Relaxed point defects in Hf6Al3Pd4Pt4Sn3 (P-4m2)

Each is one defect in a periodic cell, named by the atoms that it adds and removes. Nearby atoms may have rearranged, and its site needn't be the most stable one. Unless it was free, the lattice is the bulk crystal's, which may come from another functional.

One interstitial He atom (Al12HeHf24Pd16Pt16Sn12), relaxed in r2SCAN with the lattice free:
81
Lattice="8.9885 0 0 8.9885 8.9932 0 -22.4713 -22.4829 18.9002" pbc="T T T"
Pd 4.483 2.237 1.476
Pd 8.977 2.237 1.476
Pd 8.977 6.732 1.476
Pd 13.471 6.732 1.476
Pd 2.236 -0.012 1.662
Pd 6.73 -0.012 1.661
Pd 6.73 4.485 1.66
Pd 11.224 4.485 1.66
Hf -2.259 -2.26 3.2
Hf 2.236 -2.26 3.199
Al -0.011 -0.012 3.184
Al 4.483 -0.012 3.184
Hf 2.236 2.237 3.199
Hf 6.73 2.236 3.2
Al 4.482 4.485 3.182
Al 8.977 4.485 3.182
Pt -0.011 -2.259 4.657
Pt 4.482 -2.259 4.657
Pt 4.482 2.235 4.657
Pt 8.977 2.235 4.657
Hf -0.009 -4.508 6.234
Hf 4.48 -4.508 6.234
Hf -0.011 -0.012 6.24
Hf 4.482 -0.012 6.24
Sn -2.259 -6.757 6.285
Sn 2.236 -6.755 6.286
Sn -2.259 -2.26 6.285
Sn 2.236 -2.262 6.286
Pt -2.259 -9.005 7.848
Pt -2.259 -4.508 7.839
Pt -6.753 -9.005 7.851
Pt 2.236 -4.508 7.851
Sn -4.502 -9.005 9.44
Sn -0.016 -9.005 9.44
Hf -6.753 -6.768 9.429
Hf -2.259 -6.76 9.434
Sn -4.483 -4.508 9.419
Sn -0.034 -4.508 9.419
Hf 6.73 -2.257 9.434
Hf 2.236 -2.249 9.429
Pt -8.999 -11.252 11.023
Pt -4.507 -11.252 11.023
Pt -4.507 -6.758 11.023
Pt -0.011 -6.758 11.023
He 2.236 -4.508 11.037
Hf -13.486 -13.502 12.641
Hf -9.009 -13.502 12.641
Sn -6.753 -11.224 12.607
Sn -2.259 -11.25 12.582
Hf -4.502 -9.005 12.635
Hf -0.015 -9.005 12.635
Sn -6.753 -6.786 12.607
Sn -2.259 -6.76 12.582
Pt -11.247 -13.502 14.215
Pt -6.753 -13.502 14.22
Pt -6.753 -9.005 14.234
Pt -2.259 -9.005 14.219
Al -13.493 -17.998 15.693
Al -9.001 -17.998 15.693
Hf -11.247 -15.749 15.673
Hf -6.753 -15.744 15.683
Al -13.494 -13.502 15.694
Al -9 -13.502 15.694
Hf -11.247 -11.254 15.673
Hf -6.753 -11.259 15.683
Pd -17.993 -20.248 17.218
Pd -13.49 -20.248 17.218
Pd -13.49 -15.748 17.218
Pd -9.005 -15.748 17.218
Pd -15.741 -17.998 17.387
Pd -11.247 -17.998 17.392
Pd -11.247 -13.502 17.395
Pd -6.753 -13.502 17.396
Al -20.236 -20.246 18.888
Al -15.741 -20.246 18.889
Hf -17.988 -17.998 18.886
Hf -13.495 -17.998 18.886
Al -15.741 -15.751 18.889
Al -11.247 -15.75 18.888
Hf -13.494 -13.502 18.889
Hf -9.001 -13.502 18.889
